Relaxed structures from a DFT study of one Cr atom on free-standing monolayer 1T-HfSe2 with two Se vacancies, one in each face and as close as they can be

They can include metastable forms and reference structures, such as a clean host or a free molecule. Learned potentials proposed many of the starting structures, and made any amorphous part.

A slab (CrHf16Se30), relaxed in r2SCAN+rVV10:
47
Lattice="15.019 0 0 -7.5095 13.0068 0 0 0 17" pbc="T T F"
Se 12.185 2.737 6.695
Se 4.776 2.774 6.709
Se 0.972 2.901 6.656
Se -0.937 6.049 6.713
Se 2.928 6.073 6.735
Se 8.449 2.691 6.803
Se 10.33 5.941 6.773
Se 6.66 5.99 6.802
Se 8.54 9.148 6.945
Se 1.013 9.233 6.854
Se -2.8 9.285 6.933
Se -0.955 12.388 6.899
Se 2.975 12.404 6.943
Se 4.828 9.346 6.995
Hf -0.961 2.015 8.239
Hf 2.917 2.02 8.232
Hf 0.985 5.04 8.242
Se 0.964 0.049 8.276
Hf -2.806 4.948 8.337
Hf 6.619 1.651 8.401
Hf 10.308 1.693 8.357
Hf 8.502 4.885 8.417
Hf 4.803 5.005 8.356
Hf -0.856 8.066 8.367
Hf 2.859 8.098 8.395
Hf 0.998 11.407 8.384
Hf -4.54 7.935 8.479
Hf 6.593 8.014 8.507
Hf -2.506 11.195 8.665
Hf 4.493 11.232 8.743
Hf 8.591 10.601 8.971
Se 4.46 0.533 9.723
Se 12.317 0.673 9.872
Se 10.401 3.799 9.939
Se -0.829 3.865 9.916
Se 2.819 3.868 9.897
Se 8.471 0.593 9.966
Se 6.575 3.786 9.952
Se -2.656 6.974 10.029
Se 4.689 7.002 10.048
Se 0.999 7.057 9.953
Se 8.521 6.966 10.05
Se -0.736 10.222 10.113
Se 2.726 10.238 10.171
Se -4.377 10.097 10.277
Se 6.463 10.17 10.344
Cr 6.963 12.647 10.275

A slab (CrHf16Se30), relaxed in r2SCAN+rVV10:
47
Lattice="15.019 0 0 -7.5095 13.0068 0 0 0 17" pbc="T T F"
Cr 0.293 0.164 6.826
Se 4.796 2.763 6.819
Se 0.821 2.649 6.948
Se -1.006 5.92 6.94
Se 2.808 5.942 6.926
Se -2.88 9.167 6.94
Se 0.915 9.193 6.928
Se -4.8 12.385 6.948
Se -0.954 12.459 6.926
Se 8.446 2.703 7.019
Se 12.124 2.684 7.004
Se 10.264 5.92 7.006
Se 6.569 5.954 7.02
Se 8.392 9.148 7.004
Se 4.719 9.26 7.044
Se 2.875 12.454 7.044
Hf 3.005 1.729 8.215
Hf 0.899 4.905 8.491
Hf -0.973 8.104 8.464
Hf 2.755 8.065 8.481
Hf -2.807 11.324 8.491
Hf 0.858 11.351 8.481
Hf 6.594 1.597 8.557
Hf 10.233 1.616 8.629
Hf 13.851 1.796 8.612
Hf 4.685 4.903 8.558
Hf 8.419 4.854 8.649
Hf 12.139 4.929 8.579
Hf 6.521 8.045 8.628
Hf 10.343 8.039 8.579
Hf 8.487 11.088 8.612
Hf 4.513 11.271 8.713
Se 4.54 0.545 9.98
Se 2.747 3.65 9.98
Se 8.373 0.479 10.141
Se 12.234 0.507 10.141
Se 6.499 3.746 10.121
Se -0.938 3.821 10.14
Se -2.812 7.042 10.144
Se 0.903 7.02 10.066
Se 4.606 7.003 10.141
Se 2.711 10.23 10.143
Se -4.664 10.275 10.14
Se -0.973 10.27 10.066
Se 6.562 10.333 10.141
Se 10.307 3.778 10.181
Se 8.431 7.028 10.181

A slab (CrHf16Se30), relaxed in r2SCAN+rVV10:
47
Lattice="15.019 0 0 -7.5095 13.0068 0 0 0 17" pbc="T T F"
Cr 6.064 12.158 6.735
Se 4.872 2.797 6.832
Se -0.955 5.923 6.902
Se 2.86 5.972 6.946
Se -2.844 9.194 6.902
Se 0.99 9.227 6.946
Se -0.894 12.475 6.946
Se 0.876 2.52 7.039
Se 8.505 2.705 7.025
Se 12.127 2.667 6.953
Se 10.306 5.934 6.972
Se 6.609 5.99 7.025
Se 8.386 9.145 6.953
Se -4.875 12.482 7.039
Se 4.773 9.357 7.127
Se 2.994 12.438 7.127
Hf 3.107 1.778 8.256
Hf 0.942 4.881 8.449
Hf -0.936 8.115 8.426
Hf -2.798 11.359 8.449
Hf 13.869 1.715 8.485
Hf -2.832 4.925 8.544
Hf -4.647 8.069 8.544
Hf 2.796 8.107 8.531
Hf 8.433 11.131 8.484
Hf 0.923 11.351 8.53
Hf 6.665 1.618 8.569
Hf 4.747 4.94 8.569
Hf 8.475 4.877 8.629
Hf 10.273 1.626 8.668
Hf 6.558 8.06 8.668
Hf 4.585 11.303 8.995
Se 4.615 0.552 9.993
Se 2.799 3.697 9.993
Se 0.913 6.992 10.04
Se -0.984 10.278 10.04
Se -0.916 3.748 10.052
Se 6.565 3.775 10.125
Se -2.773 7.055 10.091
Se -4.709 10.317 10.051
Se 8.421 0.495 10.173
Se 12.27 0.605 10.244
Se 10.368 3.818 10.17
Se 4.652 7.022 10.173
Se 8.504 7.047 10.17
Se 6.672 10.3 10.244
Se 2.663 10.194 10.265

A slab (CrHf16Se30), relaxed in r2SCAN+rVV10:
47
Lattice="15.019 0 0 -7.5095 13.0068 0 0 0 17" pbc="T T F"
Se 12.078 2.815 6.523
Se 10.279 5.918 6.639
Se 2.877 5.993 6.639
Se -0.911 6.062 6.632
Se 1.034 2.718 6.698
Se 6.581 5.935 6.714
Se 0.93 9.28 6.703
Se 4.698 9.352 6.71
Se 4.744 2.707 6.76
Se 8.396 2.743 6.782
Se 8.529 9.083 6.809
Se 2.827 12.471 6.783
Se -2.825 9.398 6.882
Se -1.127 12.474 6.911
Se -5.657 12.461 7.986
Hf -1.063 2.16 8.06
Hf 10.31 1.733 8.241
Hf -2.828 5.033 8.196
Hf 0.97 5.029 8.177
Hf 2.775 8.099 8.223
Hf 6.463 8.081 8.2
Hf 2.975 1.874 8.334
Hf 4.741 4.981 8.321
Hf -4.445 7.928 8.335
Hf -0.909 8.138 8.274
Hf 0.853 11.445 8.255
Hf 8.494 4.948 8.356
Hf 6.637 1.679 8.46
Hf 4.392 11.241 8.463
Hf -2.776 11.297 8.741
Hf 8.795 10.189 9.075
Cr 7.148 12.577 9.193
Se 12.453 0.612 9.631
Se -0.889 3.898 9.818
Se 10.384 3.85 9.834
Se 0.976 7.079 9.839
Se 8.538 0.595 9.91
Se 2.774 3.87 9.87
Se 6.582 3.905 9.92
Se 4.666 7.087 9.877
Se 8.453 7.204 9.869
Se 4.641 0.653 9.977
Se -2.608 6.952 9.952
Se -0.783 10.282 9.994
Se 2.678 10.255 9.957
Se 6.389 10.283 9.989
Se -4.157 9.902 10.477

A slab (CrHf16Se30), relaxed in r2SCAN+rVV10:
47
Lattice="15.019 0 0 -7.5095 13.0068 0 0 0 17" pbc="T T F"
Se 4.839 2.826 6.734
Se 0.827 2.718 6.759
Se -1.003 5.971 6.832
Se 2.848 5.996 6.829
Se -2.866 9.2 6.831
Se -4.769 12.413 6.756
Se -0.919 12.523 6.828
Se 10.275 5.963 6.911
Se 0.936 9.243 6.876
Se 8.418 9.271 6.949
Se 8.486 2.741 6.962
Se 12.21 2.701 6.951
Se 6.589 6.027 6.961
Se 4.702 9.321 7.008
Se 2.887 12.466 7.009
Hf 2.918 1.716 8.002
Hf 0.943 4.958 8.334
Hf -2.771 11.392 8.332
Hf -0.974 8.141 8.373
Hf 2.754 8.078 8.432
Hf 0.836 11.401 8.433
Hf 6.578 1.667 8.47
Hf -0.934 1.888 8.518
Hf 4.706 4.911 8.47
Hf 12.149 4.949 8.459
Hf 10.332 8.094 8.458
Hf -6.368 11.303 8.516
Hf 10.298 1.659 8.555
Hf 8.438 4.903 8.576
Hf 6.559 8.137 8.552
Hf 4.394 11.24 8.745
Se 4.507 0.58 9.873
Se 2.729 3.66 9.875
Se 12.376 0.536 9.963
Se 0.893 7.029 9.977
Se -2.804 7.085 10.03
Se -1.004 10.313 9.977
Se -4.625 10.352 10.048
Se 6.625 10.499 9.962
Se 8.394 0.543 10.056
Se 6.511 3.79 10.056
Se 10.345 3.824 10.1
Se -0.885 3.873 10.051
Se 4.641 7.046 10.055
Se 8.457 7.095 10.099
Se 2.629 10.22 10.17
Cr 1.441 0.87 10.266

A slab (CrHf16Se30), relaxed in r2SCAN+rVV10:
47
Lattice="15.019 0 0 -7.5095 13.0068 0 0 0 17" pbc="T T F"
Se -0.971 5.946 6.82
Se -2.847 9.196 6.82
Se 0.899 2.642 6.86
Se 4.749 2.744 6.858
Se 8.433 2.705 6.935
Se 12.124 2.7 6.86
Se 10.272 5.933 6.857
Se 2.854 5.972 6.859
Se 6.557 5.955 6.935
Se 0.961 9.228 6.879
Se 8.399 9.153 6.86
Se -4.774 12.468 6.86
Se -0.913 12.496 6.859
Se 4.712 9.324 7.019
Se 2.92 12.429 7.019
Hf 2.948 1.705 8.288
Hf -1.027 1.886 8.387
Hf 0.939 4.93 8.372
Hf 12.136 4.936 8.421
Hf 10.34 8.045 8.421
Hf -0.959 8.12 8.351
Hf 2.775 8.072 8.443
Hf -6.391 11.178 8.387
Hf -2.773 11.359 8.372
Hf 0.867 11.377 8.443
Hf 6.603 1.623 8.52
Hf 10.268 1.65 8.509
Hf 4.705 4.91 8.52
Hf 8.433 4.871 8.537
Hf 6.561 8.071 8.509
Hf 4.455 11.246 8.783
Se 4.586 0.521 9.957
Se 2.742 3.715 9.957
Se -0.931 3.826 9.996
Se 0.892 7.021 9.981
Se -2.804 7.054 9.994
Se -4.664 10.291 9.996
Se -0.986 10.272 9.981
Se 8.415 0.516 10.074
Se 12.26 0.589 10.051
Se 6.546 3.781 10.072
Se 10.341 3.808 10.06
Se 4.652 7.033 10.074
Se 8.466 7.055 10.06
Se 6.638 10.327 10.051
Se 2.665 10.212 10.18
Cr 7.168 12.812 10.173
